Tetragonal TaFe6Cd from first principles

This crystal was modelled from TaFe6Ga (P4/mmm; itself a constructed crystal) by replacing Ga by Cd.

VASP relaxed the cell in PBEsol, with PBE PAW potentials (Fe, Cd, Ta_pv), a 450 eV cutoff, Gaussian smearing of 0.1 eV. A copy was also relaxed with the machine-learned potential PET-OMat-S.

Computing times, on virtual CPUs of a shared AMD EPYC server
Method | k-points | One run
PBEsol (VASP) | 11×11×5 | not given
LAK (VASP) | 11×11×5 | not given
PET-OMat-S | n/a | under 1 s on 1 CPU
PBEsol+DMFT (w2dynamics) | 12×12×6 | 20 min on 8 CPUs
One run is the wall time to compute the 8-atom cell from scratch, at fixed geometry with those k-points, plus any analysis of its bands, orbitals and charges, which differs between methods. DMFT's k-points and times are for primitive cells, which can have fewer atoms, and one run covers its bands and all the iterations of its loop.

A machine-learned potential finds that this structure, once disturbed, distorts and gains at least 27 meV per atom. The anisotropy is the energy with the spins across an axis, as a mean over such directions, less that with them along it. Here that axis is the crystal's main axis of symmetry. It is the spin-orbit part alone, with no dipolar or shape energy, for a perfectly ordered crystal at 0 K, from the magnetic force theorem on a finer k-mesh than the one listed (in the first method, 18×18×8). In tests on 17 metals, PBEsol gave the measured sign for 16, but came within a factor of two for only 10. The spins were started parallel, and another order may lie lower. A review of the runs doubts the formation energy from LAK (VASP), as the result may owe much to the strain of another method's geometry.

data_TaFe6Cd
_symmetry_space_group_name_H-M 'P4/mmm'
_symmetry_Int_Tables_number 123
_cell_length_a 3.623
_cell_length_b 3.623
_cell_length_c 7.751
_cell_angle_alpha 90
_cell_angle_beta 90
_cell_angle_gamma 90
loop_
_atom_site_label
_atom_site_fract_x
_atom_site_fract_y
_atom_site_fract_z
Fe1 0.5 0.5 0
Fe2 0.5 0.5 0.5
Fe3 0 0.5 0.2508
Cd1 0 0 0.5
Ta1 0 0 0

Property | Method and value
Formation energy (eV/atom) | PBEsol gives 0.153, PET-OMat-S gives 0.157
Spin moment per atom (μB) | PBEsol gives 1.55
Volume per atom (Å³) | PBEsol gives 12.71, PET-OMat-S gives 13.34
Magnetocrystalline anisotropy (positive for an easy axis), in meV/atom | PBEsol gives 0.057

It has no band gap in PBEsol, and the states at the Fermi level are mainly Fe d. Dynamical mean-field theory (PBEsol+DMFT in w2dynamics; U = 6.6 eV and J = 0.82 eV on Fe d) describes the paramagnet at 600 K. Such results depend on U and J. The paramagnet is a metal whose carriers scatter off the localised d electrons of Fe, so no mass enhancement is given. It has unscreened d moments of up to 1.7 μB.

At 0 K, PET-OMat-S finds it unstable against strain. In PBEsol it is unstable against its elements.